Relaxed structures from a DFT study of B2H6 adsorbed on α-cristobalite SiO2(101) with 4.9 Si-CH3 per nm²

They can include metastable forms and reference structures, such as a clean host or a free molecule. Learned potentials proposed many of the starting structures, and made any amorphous part.

A slab (B2C8H38O56Si32), relaxed in r2SCAN+rVV10 with the first 40 atoms held:
136
Lattice="12.8567 0 0 -2.0524 12.6918 0 0 0 30" pbc="T T F"
H 7.08 2.814 5
H 3.353 5.987 5
H -0.375 9.16 5
H 8.755 12.333 5
H 1.73 0.184 5.474
H 10.859 3.357 5.474
H 7.132 6.53 5.474
H 3.405 9.703 5.474
O 5.86 1.102 6.332
O 2.133 4.275 6.332
O 11.262 7.448 6.332
O 7.535 10.621 6.332
Si 6.589 2.542 6.355
Si 2.862 5.715 6.355
Si -0.866 8.888 6.355
Si 8.264 12.061 6.355
Si 2.254 0.294 6.843
O 9.267 0.518 6.773
Si 11.383 3.467 6.843
O 5.539 3.691 6.773
Si 7.656 6.64 6.843
O 1.812 6.864 6.773
Si 3.929 9.813 6.843
O 10.941 10.037 6.773
O 0 2.816 6.898
O 9.129 5.989 6.898
O 5.402 9.162 6.898
O 1.675 12.335 6.898
Si 5.232 0.017 7.345
O 2.383 1.84 7.29
Si 1.505 3.19 7.345
O 11.512 5.013 7.29
Si 10.634 6.363 7.345
O 7.785 8.186 7.29
Si 6.907 9.536 7.345
O 4.058 11.358 7.29
O 7.806 2.577 7.414
O 4.078 5.75 7.414
O 0.351 8.923 7.414
O 9.48 12.096 7.414
Si 9.103 1.719 7.846
Si 5.375 4.893 7.839
Si 1.648 8.066 7.841
Si 10.778 11.239 7.84
O 10.408 2.672 7.865
O 6.68 5.846 7.865
O 2.954 9.018 7.865
O -0.774 12.191 7.865
O 5.273 0.634 8.84
O 1.555 3.818 8.837
O 10.67 6.981 8.841
O 6.96 10.147 8.841
O 8.901 1.131 9.336
O 5.159 4.29 9.317
O 1.436 7.47 9.322
O 10.563 10.636 9.318
Si 4.747 0.366 10.341
O 0.265 2.104 10.319
Si 1.016 3.533 10.331
Si 10.143 6.707 10.342
Si 6.424 9.887 10.339
O 9.396 5.277 10.364
O 5.661 8.467 10.377
O 1.95 11.628 10.378
O 5.396 11.065 10.738
Si 9.544 1.279 10.811
O 3.713 1.528 10.767
O 7.274 3.763 10.814
Si 5.813 4.448 10.783
O -0.021 4.689 10.771
O 3.553 6.939 10.817
Si 2.088 7.617 10.79
O 9.111 7.868 10.782
O -0.172 10.11 10.811
Si -1.636 10.79 10.783
O 11.009 0.604 10.855
O 5.973 6.001 11.205
O 2.241 9.168 11.232
O -1.479 12.344 11.208
Si 12.516 0.99 11.332
O 9.683 2.828 11.259
Si 5.041 7.325 11.347
O 5.968 0.413 11.403
O 2.221 3.553 11.414
Si 8.756 4.162 11.354
O 11.362 6.74 11.408
O 7.633 9.92 11.416
Si 1.312 10.498 11.351
O 4.839 3.709 11.836
O 1.122 6.86 11.837
O 10.253 10.046 11.836
Si 5.22 12.24 11.844
O 8.58 0.516 11.864
Si 3.549 2.725 11.855
Si -0.18 5.892 11.853
Si 8.952 9.075 11.861
C 12.511 1.604 13.069
C 8.641 4.768 13.091
H 7.87 5.539 13.148
C 4.961 7.865 13.109
C 1.213 11.064 13.106
H 11.71 2.333 13.198
H 0.34 11.708 13.233
H 0.593 2.093 13.334
H 4.121 8.548 13.251
H 5.866 8.379 13.435
H 2.091 11.629 13.42
H 9.574 5.199 13.457
C 4.998 11.541 13.532
C 3.405 2.089 13.577
C -0.354 5.273 13.579
C 8.787 8.465 13.59
H 4.171 10.832 13.555
H 2.652 1.307 13.675
H 11.683 4.564 13.691
H 7.969 7.756 13.712
H 12.341 0.789 13.774
H 8.354 3.955 13.76
H 4.805 7.002 13.76
H 1.098 10.209 13.776
H 5.899 11.008 13.841
H 4.366 1.671 13.886
H 0.567 4.771 13.885
H 9.711 7.966 13.891
H 3.155 2.896 14.269
H -0.525 6.106 14.265
H 8.621 9.3 14.275
H 4.801 12.322 14.269
H 9.596 0.387 14.468
H 10.02 2.333 14.91
B 9.298 1.437 15.203
H 8.118 1.574 15.229
H 9.107 12.426 15.607
B 7.927 12.574 15.621
H 7.195 11.689 15.923
H 9.697 0.936 16.352

A slab (B2C8H38O56Si32), relaxed in r2SCAN+rVV10 with the first 40 atoms held:
136
Lattice="12.8567 0 0 -2.0524 12.6918 0 0 0 30" pbc="T T F"
H 7.08 2.814 5
H 3.353 5.987 5
H -0.375 9.16 5
H 8.755 12.333 5
H 1.73 0.184 5.474
H 10.859 3.357 5.474
H 7.132 6.53 5.474
H 3.405 9.703 5.474
O 5.86 1.102 6.332
O 2.133 4.275 6.332
O 11.262 7.448 6.332
O 7.535 10.621 6.332
Si 6.589 2.542 6.355
Si 2.862 5.715 6.355
Si -0.866 8.888 6.355
Si 8.264 12.061 6.355
Si 2.254 0.294 6.843
O 9.267 0.518 6.773
Si 11.383 3.467 6.843
O 5.539 3.691 6.773
Si 7.656 6.64 6.843
O 1.812 6.864 6.773
Si 3.929 9.813 6.843
O 10.941 10.037 6.773
O 0 2.816 6.898
O 9.129 5.989 6.898
O 5.402 9.162 6.898
O 1.675 12.335 6.898
Si 5.232 0.017 7.345
O 2.383 1.84 7.29
Si 1.505 3.19 7.345
O 11.512 5.013 7.29
Si 10.634 6.363 7.345
O 7.785 8.186 7.29
Si 6.907 9.536 7.345
O 4.058 11.358 7.29
O 7.806 2.577 7.414
O 4.078 5.75 7.414
O 0.351 8.923 7.414
O 9.48 12.096 7.414
Si 9.103 1.719 7.84
Si 5.375 4.893 7.844
Si 1.648 8.066 7.84
Si 10.777 11.239 7.841
O 10.408 2.672 7.866
O 6.681 5.845 7.865
O 2.953 9.018 7.865
O -0.774 12.191 7.865
O 5.282 0.629 8.841
O 1.547 3.808 8.84
O 10.68 6.98 8.841
O 6.949 10.156 8.84
O 8.892 1.119 9.32
O 5.163 4.302 9.33
O 1.433 7.464 9.318
O 10.566 10.641 9.322
Si 4.748 0.366 10.34
Si 1.02 3.539 10.341
Si 10.149 6.708 10.34
Si 6.42 9.879 10.339
O 0.271 2.111 10.372
O 9.396 5.281 10.359
O 5.675 8.448 10.355
O 1.933 11.637 10.374
O 3.723 1.542 10.75
O 11.011 0.592 10.816
Si 9.546 1.269 10.787
O 7.278 3.77 10.826
Si 5.814 4.45 10.8
O -0.014 4.702 10.769
O 3.553 6.937 10.809
Si 2.09 7.619 10.784
O 9.115 7.871 10.767
O -0.175 10.109 10.818
Si -1.637 10.791 10.79
O 5.384 11.038 10.775
O 9.697 2.822 11.219
O 5.964 5.999 11.246
O 2.247 9.173 11.209
O -1.482 12.343 11.225
Si 12.498 0.98 11.349
Si 8.772 4.153 11.341
Si 5.037 7.333 11.345
Si 1.313 10.497 11.346
O 5.96 0.396 11.414
O 2.238 3.579 11.407
O 11.36 6.739 11.415
O 7.635 9.913 11.41
O 8.579 0.519 11.837
Si 3.549 2.725 11.85
O 1.122 6.876 11.838
O 10.251 10.042 11.84
O 4.851 3.697 11.857
Si -0.175 5.899 11.856
Si 8.952 9.069 11.854
Si 5.225 12.241 11.857
C 12.41 1.545 13.103
C 8.695 4.725 13.093
C 4.929 7.934 13.084
H 4.154 8.701 13.149
C 1.232 11.042 13.108
H 11.58 2.245 13.22
H 7.901 5.467 13.196
H 0.376 11.704 13.251
H 0.463 2.048 13.432
H 9.623 5.187 13.433
H 5.862 8.368 13.445
H 2.126 11.58 13.426
H 2.58 1.275 13.583
C 3.344 2.052 13.55
C -0.335 5.265 13.577
C 8.781 8.434 13.573
C 5.058 11.622 13.582
H 11.73 4.523 13.676
H 7.974 7.708 13.67
H 4.235 10.917 13.698
H 12.229 0.697 13.766
H 8.469 3.887 13.756
H 4.649 7.118 13.752
H 1.1 10.178 13.764
H 4.283 1.611 13.895
H 0.604 4.797 13.882
H 9.709 7.945 13.879
H 5.979 11.115 13.88
H 3.064 2.836 14.254
H -0.542 6.082 14.272
H 8.588 9.252 14.27
H 4.896 12.454 14.272
H 5.91 4.588 14.846
H 3.993 5.165 15.201
H 6.632 6.431 15.333
B 4.905 4.581 15.693
B 6.483 5.335 15.767
H 4.776 3.491 16.147
H 7.378 4.734 16.267
H 5.462 5.354 16.596

A slab (B2C8H38O56Si32), relaxed in r2SCAN+rVV10 with the first 40 atoms held:
136
Lattice="12.8567 0 0 -2.0524 12.6918 0 0 0 30" pbc="T T F"
H 7.08 2.814 5
H 3.353 5.987 5
H -0.375 9.16 5
H 8.755 12.333 5
H 1.73 0.184 5.474
H 10.859 3.357 5.474
H 7.132 6.53 5.474
H 3.405 9.703 5.474
O 5.86 1.102 6.332
O 2.133 4.275 6.332
O 11.262 7.448 6.332
O 7.535 10.621 6.332
Si 6.589 2.542 6.355
Si 2.862 5.715 6.355
Si -0.866 8.888 6.355
Si 8.264 12.061 6.355
Si 2.254 0.294 6.843
O 9.267 0.518 6.773
Si 11.383 3.467 6.843
O 5.539 3.691 6.773
Si 7.656 6.64 6.843
O 1.812 6.864 6.773
Si 3.929 9.813 6.843
O 10.941 10.037 6.773
O 0 2.816 6.898
O 9.129 5.989 6.898
O 5.402 9.162 6.898
O 1.675 12.335 6.898
Si 5.232 0.017 7.345
O 2.383 1.84 7.29
Si 1.505 3.19 7.345
O 11.512 5.013 7.29
Si 10.634 6.363 7.345
O 7.785 8.186 7.29
Si 6.907 9.536 7.345
O 4.058 11.358 7.29
O 7.806 2.577 7.414
O 4.078 5.75 7.414
O 0.351 8.923 7.414
O 9.48 12.096 7.414
Si 9.103 1.719 7.84
Si 5.375 4.893 7.841
Si 1.648 8.066 7.84
Si 10.777 11.239 7.846
O 10.407 2.673 7.865
O 6.681 5.845 7.865
O 2.954 9.018 7.865
O -0.773 12.19 7.865
O 5.275 0.628 8.844
O 1.547 3.827 8.834
O 10.69 6.967 8.842
O 6.948 10.152 8.841
O 8.892 1.112 9.317
O 5.159 4.297 9.321
O 1.433 7.467 9.319
O 10.567 10.66 9.338
Si 4.738 0.36 10.341
O 0.262 2.103 10.301
Si 1.006 3.537 10.326
Si 10.143 6.72 10.337
Si 6.411 9.89 10.34
O 9.358 5.312 10.391
O 5.66 8.463 10.371
O 1.927 11.628 10.366
O 9.134 7.92 10.714
O 11.002 0.6 10.834
Si 9.539 1.281 10.785
O 3.707 1.529 10.762
O 7.265 3.763 10.827
Si 5.804 4.449 10.792
O -0.034 4.686 10.781
O 3.548 6.943 10.82
Si 2.082 7.618 10.788
Si -1.653 10.813 10.815
O 5.383 11.059 10.762
O -0.193 10.125 10.855
O 9.695 2.839 11.191
O 5.964 6.001 11.225
O 2.227 9.17 11.225
Si 12.495 1.015 11.331
O -1.499 12.363 11.259
O 5.946 0.394 11.42
O 2.213 3.557 11.407
Si 8.754 4.155 11.352
O 11.351 6.742 11.416
Si 5.035 7.331 11.35
O 7.623 9.925 11.415
Si 1.307 10.504 11.359
O 8.565 0.543 11.839
O 4.828 3.705 11.839
O 1.115 6.86 11.832
Si 8.941 9.073 11.839
Si 3.536 2.723 11.85
Si -0.188 5.895 11.858
O 10.225 10.071 11.869
Si 5.221 12.252 11.856
C 12.433 1.706 13.038
H 11.619 2.432 13.092
C 8.68 4.66 13.126
C 4.95 7.896 13.104
C 1.252 11.079 13.109
H 4.13 8.608 13.219
H 0.448 11.808 13.227
H 0.499 2.22 13.311
H 7.797 5.277 13.303
H 9.554 5.23 13.442
H 5.866 8.384 13.438
H 2.181 11.552 13.429
H 7.995 7.527 13.477
C 8.735 8.327 13.509
C 3.366 2.089 13.571
C -0.354 5.303 13.594
C 5.073 11.613 13.576
H 2.555 1.368 13.672
H 11.676 4.607 13.731
H 4.278 10.877 13.684
H 12.241 0.934 13.781
H 8.6 3.775 13.761
H 4.752 7.049 13.765
H 9.681 7.895 13.843
H 1.042 10.243 13.78
H 4.292 1.596 13.874
H 0.564 4.801 13.903
H 6.012 11.137 13.87
H 3.181 2.911 14.266
H -0.51 6.154 14.261
H 8.414 9.054 14.255
H 4.883 12.431 14.275
H 9.567 11.268 14.414
H -1.438 11.935 14.958
B 10.591 11.126 15.23
H 10.856 9.973 15.332
H 10.717 0.108 15.415
B 8.943 11.648 15.508
H 8.121 10.836 15.792
H 9.964 11.518 16.32

A slab (B2C8H38O56Si32), relaxed in r2SCAN+rVV10 with the first 40 atoms held:
136
Lattice="12.8567 0 0 -2.0524 12.6918 0 0 0 30" pbc="T T F"
H 7.08 2.814 5
H 3.353 5.987 5
H -0.375 9.16 5
H 8.755 12.333 5
H 1.73 0.184 5.474
H 10.859 3.357 5.474
H 7.132 6.53 5.474
H 3.405 9.703 5.474
O 5.86 1.102 6.332
O 2.133 4.275 6.332
O 11.262 7.448 6.332
O 7.535 10.621 6.332
Si 6.589 2.542 6.355
Si 2.862 5.715 6.355
Si -0.866 8.888 6.355
Si 8.264 12.061 6.355
Si 2.254 0.294 6.843
O 9.267 0.518 6.773
Si 11.383 3.467 6.843
O 5.539 3.691 6.773
Si 7.656 6.64 6.843
O 1.812 6.864 6.773
Si 3.929 9.813 6.843
O 10.941 10.037 6.773
O 0 2.816 6.898
O 9.129 5.989 6.898
O 5.402 9.162 6.898
O 1.675 12.335 6.898
Si 5.232 0.017 7.345
O 2.383 1.84 7.29
Si 1.505 3.19 7.345
O 11.512 5.013 7.29
Si 10.634 6.363 7.345
O 7.785 8.186 7.29
Si 6.907 9.536 7.345
O 4.058 11.358 7.29
O 7.806 2.577 7.414
O 4.078 5.75 7.414
O 0.351 8.923 7.414
O 9.48 12.096 7.414
Si 9.103 1.719 7.846
Si 5.375 4.893 7.839
Si 1.648 8.066 7.841
Si 10.777 11.239 7.839
O 10.408 2.672 7.865
O 6.68 5.845 7.865
O 2.954 9.018 7.865
O -0.774 12.191 7.865
O 5.272 0.634 8.84
O 1.554 3.816 8.838
O 10.67 6.981 8.842
O 6.96 10.146 8.841
O 8.9 1.131 9.335
O 5.159 4.289 9.316
O 1.435 7.471 9.323
O 10.561 10.637 9.317
Si 4.744 0.367 10.34
O 0.259 2.107 10.322
Si 1.013 3.534 10.331
Si 10.141 6.709 10.342
Si 6.421 9.888 10.338
O 9.392 5.28 10.365
O 5.657 8.469 10.379
O 1.947 11.628 10.378
O 5.395 11.069 10.733
Si 9.541 1.28 10.811
O 3.709 1.529 10.766
O 7.272 3.763 10.815
Si 5.811 4.448 10.783
O -0.022 4.693 10.767
O 3.549 6.939 10.819
Si 2.085 7.618 10.793
O 9.11 7.872 10.779
O -0.175 10.11 10.809
Si -1.638 10.792 10.782
O 11.006 0.604 10.856
O 5.971 6.002 11.204
O 2.237 9.169 11.235
O -1.48 12.346 11.206
Si 12.513 0.991 11.334
O 9.682 2.829 11.258
Si 5.038 7.325 11.348
O 5.965 0.414 11.403
O 2.217 3.555 11.416
Si 8.754 4.163 11.354
O 11.359 6.74 11.409
O 7.63 9.921 11.416
Si 1.308 10.499 11.351
O 4.836 3.709 11.835
O 1.118 6.862 11.839
O 10.25 10.049 11.837
Si 5.217 12.242 11.841
O 8.576 0.519 11.864
Si 3.546 2.725 11.854
Si -0.183 5.892 11.853
Si 8.95 9.077 11.859
C 12.501 1.598 13.073
C 8.641 4.767 13.092
C 4.958 7.859 13.112
C 1.201 11.068 13.103
H 11.681 2.305 13.207
H 7.869 5.537 13.151
H 0.354 11.749 13.212
H 0.57 2.109 13.338
H 4.119 8.541 13.257
H 5.864 8.37 13.441
H 2.096 11.594 13.437
H 9.573 5.198 13.457
H 4.169 10.823 13.541
C 4.995 11.535 13.525
C 3.4 2.09 13.576
C -0.36 5.264 13.574
C 8.784 8.466 13.588
H 2.623 1.333 13.682
H 11.683 4.545 13.675
H 7.971 7.752 13.706
H 12.351 0.775 13.774
H 8.356 3.952 13.761
H 4.801 6.992 13.758
H 1.034 10.219 13.769
H 5.896 11 13.832
H 4.35 1.64 13.875
H 0.563 4.77 13.884
H 9.71 7.973 13.893
H 3.184 2.904 14.271
H -0.546 6.09 14.265
H 8.61 9.3 14.272
H 4.794 12.309 14.267
H 9.578 0.394 14.469
H 10.012 2.332 14.935
B 9.29 1.434 15.221
H 8.11 1.575 15.262
H 9.098 12.415 15.581
B 7.92 12.565 15.612
H 7.189 11.676 15.911
H 9.701 0.917 16.359
